Relaxed structures from a DFT study of the 90° Shockley partial in ZnSe (F-43m)

They can include metastable forms and reference structures, such as a clean host or a free molecule. Learned potentials proposed many of the starting structures, and made any amorphous part.

A clean dipole's atoms and cell (144 Se and 144 Zn atoms), relaxed in r2SCAN:
288
Lattice="19.8801 -19.7222 -0.0008 21.7149 19.7222 -0.0006 0 0 8.0139" pbc="T T T"
Se 20.603 -16.864 0.009
Zn 22.833 -15.964 0.009
Se 15.782 -13.643 0.01
Se 22.734 -13.525 0.009
Zn 18.066 -12.794 0.01
Zn 24.962 -12.565 0.009
Se 11.099 -10.352 0.01
Se 18.062 -10.323 0.01
Se 24.968 -10.153 0.009
Zn 13.418 -9.553 0.01
Zn 20.356 -9.461 0.01
Zn 27.279 -9.33 0.009
Se 13.452 -7.048 0.01
Se 20.397 -7.004 0.01
Se 27.287 -6.916 0.009
Zn 8.782 -6.174 0.01
Zn 15.784 -6.241 0.01
Zn 22.701 -6.119 0.01
Zn 29.618 -6.107 0.009
Se 15.87 -3.759 0.01
Se 36.408 -3.819 0.009
Se 22.792 -3.676 0.01
Se 29.638 -3.699 0.009
Se 8.785 -3.616 0.01
Zn 11.178 -2.994 0.01
Zn 3.962 -2.904 0.01
Zn 18.221 -2.92 0.01
Zn 25.125 -2.821 0.01
Zn 31.965 -2.822 0.009
Se 18.423 -0.461 0.01
Se 32.166 -0.466 0.01
Se 38.444 -0.485 0.009
Se 3.652 -0.429 0.01
Se 11.478 -0.449 0.01
Se 25.295 -0.379 0.01
Zn 36.004 0.212 0.009
Zn 1.238 0.434 0.01
Zn 13.935 0.408 0.01
Zn 20.769 0.413 0.01
Zn 27.659 0.437 0.01
Zn 7.445 0.841 0.01
Se 35.309 2.715 0.009
Se 14.157 2.849 0.01
Se 21.031 2.859 0.01
Se 28.033 2.89 0.01
Se 7.438 3.179 0.01
Zn 30.475 3.61 0.009
Zn 37.58 3.59 0.009
Zn 16.509 3.69 0.01
Zn 23.386 3.707 0.01
Zn 9.731 3.959 0.01
Se 16.576 6.124 0.01
Se 30.459 6.12 0.009
Se 23.48 6.168 0.01
Se 9.717 6.341 0.01
Zn 32.822 6.836 0.009
Zn 18.9 6.966 0.01
Zn 25.819 6.983 0.01
Zn 12.052 7.091 0.01
Se 18.92 9.401 0.01
Se 12.016 9.494 0.01
Se 25.85 9.462 0.01
Zn 14.345 10.273 0.01
Zn 21.221 10.254 0.01
Zn 28.175 10.26 0.009
Se 14.3 12.675 0.01
Se 21.195 12.701 0.01
Se 28.175 12.764 0.009
Zn 16.596 13.504 0.01
Zn 23.481 13.536 0.01
Se 23.402 15.998 0.009
Zn 18.757 16.803 0.01
Se 17.132 -16.904 2.013
Zn 19.39 -16.04 2.013
Se 19.276 -13.582 2.013
Se 26.144 -13.352 2.013
Zn 14.556 -12.882 2.013
Zn 21.543 -12.711 2.013
Se 14.577 -10.372 2.013
Se 21.529 -10.263 2.013
Se 28.429 -10.154 2.013
Zn 9.948 -9.516 2.013
Zn 16.882 -9.531 2.013
Zn 23.804 -9.355 2.013
Zn 30.759 -9.38 2.013
Se 16.93 -7.05 2.013
Se 9.953 -6.985 2.013
Se 30.73 -6.977 2.013
Se 23.841 -6.926 2.013
Zn 12.298 -6.242 2.013
Zn 19.248 -6.199 2.013
Zn 33.052 -6.177 2.013
Zn 26.161 -6.083 2.013
Se 33.014 -3.796 2.013
Se 5.199 -3.686 2.014
Se 12.361 -3.727 2.014
Se 19.344 -3.736 2.013
Se 26.223 -3.656 2.013
Zn 7.514 -2.954 2.013
Zn 14.742 -2.947 2.013
Zn 21.674 -2.862 2.013
Zn 35.295 -2.895 2.012
Zn 28.566 -2.83 2.013
Se 14.97 -0.474 2.013
Se 35.031 -0.545 2.012
Se 7.166 -0.384 2.013
Se 21.864 -0.413 2.013
Se 28.699 -0.401 2.013
Zn 31.123 0.242 2.013
Zn 17.342 0.386 2.013
Zn 24.21 0.447 2.013
Zn 39.423 0.388 2.012
Zn 4.633 0.477 2.014
Zn 10.939 0.711 2.013
Se 17.582 2.828 2.013
Se 31.596 2.783 2.013
Se 4.131 2.895 2.014
Se 24.51 2.895 2.013
Se 10.787 3.055 2.013
Zn 34.033 3.4 2.013
Zn 19.926 3.688 2.013
Zn 26.897 3.693 2.013
Zn 13.16 3.805 2.014
Zn 6.258 3.985 2.014
Se 33.974 5.988 2.013
Se 20.021 6.134 2.013
Se 13.151 6.211 2.014
Se 26.96 6.173 2.013
Zn 29.316 6.938 2.013
Zn 15.486 7.001 2.013
Zn 22.344 6.982 2.013
Zn 8.566 7.168 2.014
Se 15.472 9.416 2.013
Se 22.376 9.437 2.013
Se 29.329 9.442 2.013
Zn 17.784 10.24 2.013
Zn 24.686 10.264 2.013
Se 17.748 12.66 2.013
Se 24.671 12.736 2.013
Zn 20.022 13.525 2.013
Zn 26.973 13.539 2.013
Se 19.943 15.961 2.013
Zn 22.194 16.821 2.013
Se 21.943 19.276 2.013
Se 20.603 -16.864 4.016
Zn 22.833 -15.964 4.016
Se 15.782 -13.643 4.017
Se 22.734 -13.525 4.016
Zn 18.066 -12.795 4.017
Zn 24.962 -12.565 4.016
Se 11.099 -10.352 4.017
Se 18.061 -10.323 4.017
Se 24.968 -10.153 4.016
Zn 13.418 -9.553 4.017
Zn 20.356 -9.461 4.017
Zn 27.279 -9.33 4.016
Se 13.452 -7.048 4.017
Se 20.397 -7.004 4.017
Se 27.287 -6.916 4.016
Zn 8.782 -6.173 4.017
Zn 15.784 -6.241 4.017
Zn 22.701 -6.119 4.017
Zn 29.618 -6.107 4.016
Se 15.87 -3.759 4.017
Se 36.408 -3.819 4.016
Se 22.792 -3.676 4.017
Se 29.638 -3.7 4.016
Se 8.785 -3.616 4.017
Zn 11.178 -2.993 4.017
Zn 3.962 -2.904 4.017
Zn 18.221 -2.919 4.017
Zn 25.125 -2.821 4.017
Zn 31.964 -2.822 4.016
Se 18.423 -0.461 4.017
Se 32.166 -0.466 4.017
Se 38.443 -0.485 4.016
Se 3.652 -0.429 4.017
Se 11.478 -0.448 4.017
Se 25.295 -0.379 4.017
Zn 36.004 0.212 4.016
Zn 1.238 0.434 4.017
Zn 13.936 0.409 4.017
Zn 20.769 0.413 4.017
Zn 27.659 0.437 4.017
Zn 7.445 0.841 4.017
Se 35.309 2.715 4.016
Se 14.157 2.85 4.017
Se 21.032 2.859 4.017
Se 28.033 2.89 4.017
Se 7.438 3.178 4.017
Zn 30.475 3.61 4.016
Zn 37.58 3.59 4.016
Zn 16.509 3.69 4.017
Zn 23.386 3.707 4.017
Zn 9.731 3.959 4.017
Se 16.576 6.124 4.017
Se 30.459 6.12 4.016
Se 23.48 6.168 4.017
Se 9.717 6.341 4.017
Zn 32.822 6.836 4.016
Zn 18.9 6.966 4.017
Zn 25.819 6.983 4.017
Zn 12.052 7.091 4.017
Se 18.92 9.401 4.017
Se 12.016 9.494 4.017
Se 25.85 9.462 4.016
Zn 14.345 10.273 4.017
Zn 21.221 10.254 4.017
Zn 28.175 10.26 4.016
Se 14.3 12.675 4.017
Se 21.195 12.701 4.016
Se 28.175 12.764 4.016
Zn 16.596 13.503 4.017
Zn 23.481 13.536 4.016
Se 23.402 15.998 4.016
Zn 18.758 16.803 4.016
Se 17.132 -16.903 6.02
Zn 19.391 -16.04 6.02
Se 19.276 -13.582 6.02
Se 26.144 -13.352 6.02
Zn 14.556 -12.883 6.02
Zn 21.543 -12.711 6.02
Se 14.577 -10.372 6.02
Se 21.529 -10.263 6.02
Se 28.429 -10.154 6.02
Zn 9.948 -9.517 6.02
Zn 16.883 -9.531 6.02
Zn 23.804 -9.355 6.02
Zn 30.759 -9.38 6.02
Se 9.953 -6.985 6.02
Se 16.93 -7.05 6.02
Se 30.73 -6.977 6.02
Se 23.841 -6.926 6.02
Zn 12.298 -6.242 6.02
Zn 19.248 -6.199 6.02
Zn 33.052 -6.177 6.02
Zn 26.161 -6.083 6.02
Se 33.014 -3.795 6.02
Se 5.199 -3.686 6.021
Se 12.361 -3.727 6.02
Se 19.344 -3.737 6.02
Se 26.223 -3.656 6.02
Zn 7.514 -2.954 6.02
Zn 14.742 -2.947 6.02
Zn 21.674 -2.862 6.02
Zn 35.295 -2.895 6.019
Zn 28.566 -2.83 6.02
Se 14.97 -0.474 6.02
Se 35.031 -0.545 6.019
Se 7.165 -0.384 6.021
Se 21.864 -0.413 6.02
Se 28.699 -0.401 6.02
Zn 31.123 0.242 6.02
Zn 17.342 0.386 6.02
Zn 24.21 0.447 6.02
Zn 39.423 0.388 6.019
Zn 4.633 0.477 6.021
Zn 10.941 0.711 6.021
Se 17.582 2.828 6.02
Se 31.596 2.783 6.02
Se 4.131 2.894 6.021
Se 24.51 2.895 6.02
Se 10.787 3.055 6.02
Zn 34.034 3.399 6.02
Zn 19.926 3.688 6.02
Zn 26.897 3.693 6.02
Zn 13.16 3.805 6.02
Zn 6.258 3.985 6.021
Se 33.974 5.988 6.02
Se 20.021 6.134 6.02
Se 13.151 6.211 6.02
Se 26.96 6.173 6.02
Zn 29.316 6.938 6.02
Zn 15.486 7.001 6.02
Zn 22.344 6.982 6.02
Zn 8.566 7.168 6.021
Se 15.472 9.416 6.02
Se 22.376 9.437 6.02
Se 29.329 9.442 6.02
Zn 17.783 10.24 6.02
Zn 24.686 10.264 6.02
Se 17.748 12.66 6.02
Se 24.671 12.736 6.02
Zn 20.022 13.525 6.02
Zn 26.973 13.539 6.02
Se 19.944 15.961 6.02
Zn 22.194 16.821 6.02
Se 21.943 19.276 6.02

A clean dipole's atoms and cell (144 Se and 144 Zn atoms), relaxed in r2SCAN:
288
Lattice="19.6058 -19.7229 -0.0064 22.001 19.7229 -0.0248 0 0 8.0139" pbc="T T T"
Se 22.443 -16.85 0.003
Zn 17.772 -16.034 -0.002
Se 17.673 -13.568 -0.003
Se 24.599 -13.502 -0.002
Zn 12.945 -12.86 -0.001
Zn 19.963 -12.739 -0.007
Se 12.977 -10.341 -0.001
Se 8.357 -7 0.006
Zn 10.683 -6.211 0.02
Zn 13.119 -2.962 0.004
Se 33.518 -0.493 -0.025
Se 40.326 -0.425 -0.026
Zn 3.192 0.431 0.031
Zn 37.955 0.406 -0.026
Se 30.236 2.767 -0.024
Se 37.495 2.854 -0.025
Se 9.575 3.069 0.019
Zn 32.675 3.413 -0.024
Zn 5.061 3.803 0.037
Se 32.648 5.999 -0.023
Zn 28.002 6.93 -0.024
Se 28.021 9.426 -0.022
Zn 30.353 10.203 -0.024
Se 23.356 12.732 -0.022
Zn 25.66 13.53 -0.023
Se 18.654 15.995 -0.019
Se 25.585 16.007 -0.024
Zn 20.913 16.843 -0.017
Se 10.74 -3.685 0.057
Se 5.601 -0.432 0.054
Zn 9.466 0.724 0.085
Se 16.957 -0.447 1.937
Zn 13.106 0.762 1.885
Zn 15.291 3.868 1.936
Zn 19.369 -19.295 2.003
Se 18.985 -16.849 2.002
Zn 21.25 -16.002 2
Se 14.171 -13.611 2.004
Se 21.15 -13.553 1.997
Zn 16.465 -12.776 1.999
Zn 23.417 -12.674 1.993
Se 16.461 -10.292 1.994
Se 23.402 -10.244 1.988
Zn 11.815 -9.536 2.005
Zn 18.773 -9.473 1.99
Zn 25.706 -9.407 1.98
Se 11.851 -7.025 2.013
Se 18.812 -7.003 1.98
Se 25.716 -6.982 1.98
Se 32.606 -7.018 1.978
Zn 7.146 -6.235 2.006
Zn 14.175 -6.211 2.002
Zn 21.139 -6.169 1.982
Zn 28.035 -6.138 1.978
Se 34.841 -3.772 1.978
Se 7.072 -3.734 2.007
Se 14.262 -3.698 2.019
Se 21.237 -3.714 1.974
Se 28.074 -3.73 1.978
Zn 9.39 -2.987 1.996
Zn 16.638 -2.934 2
Zn 23.587 -2.861 1.977
Zn 37.08 -2.885 1.978
Zn 30.397 -2.843 1.977
Se 30.661 -0.496 1.978
Se 2.125 -0.443 2.011
Se 23.834 -0.417 1.978
Se 36.95 -0.449 1.98
Zn 34.531 0.232 1.978
Zn 19.371 0.431 1.958
Zn 26.21 0.424 1.978
Se 33.954 2.75 1.979
Se 6.245 2.921 2.02
Se 19.706 2.868 1.978
Se 26.676 2.865 1.979
Se 12.958 3.1 1.979
Zn 29.13 3.602 1.979
Zn 36.233 3.619 1.979
Zn 22.075 3.716 1.977
Se 29.135 6.108 1.98
Se 22.168 6.169 1.979
Se 8.43 6.27 2.008
Se 15.31 6.263 1.975
Zn 31.498 6.842 1.979
Zn 24.51 6.978 1.979
Zn 10.722 7.104 1.991
Zn 17.638 7.056 1.974
Se 24.531 9.445 1.981
Se 31.502 9.37 1.981
Se 10.707 9.505 1.986
Se 17.627 9.474 1.98
Zn 26.858 10.232 1.981
Zn 13.026 10.307 1.984
Zn 19.934 10.3 1.981
Se 19.894 12.735 1.983
Se 26.832 12.714 1.982
Zn 15.291 13.553 1.983
Zn 22.186 13.555 1.984
Se 22.104 16.006 1.985
Zn 24.387 16.815 1.988
Se 8.974 -0.466 2.061
Zn 6.624 0.512 2.067
Zn 8.46 3.875 2.05
Zn 12.945 -2.949 3.942
Se 12.668 -0.434 3.856
Zn 10.202 0.524 3.883
Se 22.43 -16.851 4.004
Zn 17.775 -16.033 4.007
Se 17.673 -13.566 4.003
Se 24.592 -13.499 3.992
Zn 12.943 -12.861 4.008
Zn 19.963 -12.737 4
Zn 26.867 -12.633 3.997
Se 12.976 -10.343 4.01
Se 19.943 -10.278 3.995
Se 26.853 -10.222 3.99
Zn 15.283 -9.509 4.002
Zn 22.245 -9.431 3.994
Zn 29.16 -9.391 3.981
Se 8.328 -7.025 4.014
Se 15.334 -7.012 4.001
Se 22.273 -6.986 3.987
Se 29.152 -6.989 3.981
Zn 10.647 -6.25 4.006
Zn 17.669 -6.211 3.989
Zn 31.47 -6.166 3.98
Zn 24.596 -6.142 3.984
Se 31.456 -3.788 3.981
Se 10.624 -3.742 3.992
Se 17.785 -3.732 3.983
Se 24.671 -3.706 3.981
Zn 5.893 -2.95 4.04
Zn 20.143 -2.887 3.982
Zn 27.015 -2.857 3.982
Zn 33.728 -2.847 3.981
Se 5.557 -0.454 4.013
Se 33.517 -0.492 3.981
Se 20.409 -0.432 3.97
Se 27.219 -0.431 3.982
Se 40.331 -0.424 3.987
Zn 29.654 0.236 3.982
Zn 3.168 0.43 4.004
Zn 22.78 0.436 3.977
Zn 37.959 0.407 3.984
Zn 16.431 0.646 3.967
Se 30.236 2.767 3.982
Se 9.638 2.904 3.977
Se 23.165 2.875 3.98
Se 37.497 2.855 3.983
Se 16.311 3.006 3.98
Zn 32.674 3.413 3.982
Zn 25.562 3.684 3.982
Zn 5.044 3.804 3.984
Zn 18.687 3.788 3.983
Zn 11.845 3.898 4.03
Se 32.647 6 3.983
Se 18.737 6.208 3.985
Se 25.639 6.157 3.983
Se 11.868 6.284 3.993
Zn 27.997 6.924 3.984
Zn 21.069 7.023 3.985
Zn 14.185 7.076 3.99
Se 28.011 9.417 3.986
Se 14.172 9.479 3.988
Se 21.075 9.465 3.986
Zn 30.342 10.187 3.987
Zn 16.483 10.3 3.987
Zn 23.39 10.276 3.987
Se 16.446 12.713 3.987
Se 23.358 12.734 3.989
Zn 25.663 13.528 3.991
Zn 18.726 13.565 3.987
Se 18.654 15.995 3.987
Se 25.59 16.002 3.998
Zn 20.912 16.844 3.987
Se 14.215 -3.66 5.942
Zn 19.384 -19.294 6.015
Se 18.99 -16.849 6.011
Zn 21.257 -16.003 6.012
Se 14.171 -13.614 6.01
Se 21.151 -13.554 6.005
Zn 16.466 -12.779 6.008
Zn 23.422 -12.689 6.003
Se 16.464 -10.296 6.006
Se 23.403 -10.253 5.996
Zn 11.814 -9.522 6.013
Zn 18.774 -9.473 6
Zn 25.703 -9.402 5.995
Se 11.839 -7.004 6.015
Se 18.814 -7.003 5.997
Se 25.715 -6.979 5.989
Se 32.604 -7.016 5.983
Zn 7.182 -6.172 6.021
Zn 14.161 -6.181 5.985
Zn 21.14 -6.168 5.99
Zn 28.036 -6.139 5.986
Se 34.841 -3.771 5.984
Se 21.241 -3.712 5.987
Se 28.074 -3.731 5.985
Se 7.187 -3.642 6.03
Zn 16.61 -2.941 5.958
Zn 23.59 -2.86 5.986
Zn 37.082 -2.885 5.985
Zn 30.396 -2.844 5.985
Se 16.995 -0.459 5.976
Se 30.662 -0.496 5.986
Se 2.147 -0.428 6.029
Se 23.83 -0.416 5.981
Se 36.947 -0.449 5.985
Zn 34.528 0.232 5.985
Zn 19.392 0.43 5.99
Zn 26.207 0.424 5.984
Zn 6.116 0.647 6.025
Se 33.953 2.75 5.986
Se 12.891 2.903 5.993
Se 19.718 2.869 5.98
Se 26.675 2.865 5.985
Se 6.218 3.012 6.011
Zn 29.13 3.601 5.986
Zn 36.232 3.617 5.985
Zn 22.083 3.72 5.985
Zn 8.509 3.817 5.957
Zn 15.211 3.78 6.019
Se 29.136 6.107 5.987
Se 8.433 6.23 5.986
Se 15.28 6.196 5.991
Se 22.176 6.173 5.987
Zn 31.499 6.841 5.987
Zn 17.607 7.027 5.991
Zn 24.519 6.987 5.988
Zn 10.711 7.112 5.987
Se 31.505 9.369 5.989
Se 10.702 9.51 5.991
Se 17.615 9.451 5.99
Se 24.544 9.457 5.989
Zn 13.022 10.311 5.987
Zn 19.923 10.289 5.989
Zn 26.872 10.255 5.99
Se 19.888 12.727 5.99
Se 26.866 12.746 5.993
Zn 15.291 13.555 5.989
Zn 22.179 13.553 5.99
Se 22.097 16.006 5.991
Zn 24.372 16.827 5.992
Zn 9.56 -2.95 6.057
Se 9.898 -0.442 6.111
Zn 12.36 0.519 6.089
Se 13.572 -0.452 7.933
Zn 15.937 0.484 7.935
Zn 26.883 -12.661 7.992
Se 19.945 -10.28 8.002
Se 26.858 -10.242 7.992
Zn 15.281 -9.494 8.004
Zn 22.244 -9.431 7.997
Zn 29.16 -9.395 7.991
Se 15.32 -6.99 7.994
Se 22.275 -6.986 7.993
Se 29.152 -6.992 7.99
Zn 17.656 -6.192 7.995
Zn 31.47 -6.169 7.988
Zn 24.596 -6.139 7.992
Se 31.456 -3.789 7.988
Se 17.747 -3.708 7.982
Se 24.674 -3.704 7.989
Zn 5.882 -2.934 8.004
Zn 20.121 -2.896 7.986
Zn 27.017 -2.856 7.988
Zn 33.728 -2.848 7.988
Se 20.425 -0.441 7.986
Se 27.219 -0.43 7.988
Zn 29.654 0.238 7.988
Zn 22.792 0.436 7.988
Se 16.306 2.888 7.982
Se 23.168 2.876 7.989
Zn 18.66 3.743 7.982
Zn 25.565 3.686 7.989
Zn 11.878 3.902 7.952
Se 18.726 6.175 7.988
Se 25.643 6.16 7.991
Se 11.857 6.29 7.99
Zn 21.056 7.01 7.988
Zn 14.176 7.086 7.984
Se 14.17 9.487 7.99
Se 21.07 9.456 7.991
Zn 16.482 10.304 7.99
Zn 23.386 10.272 7.99
Se 16.445 12.715 7.992
Zn 18.726 13.566 7.993
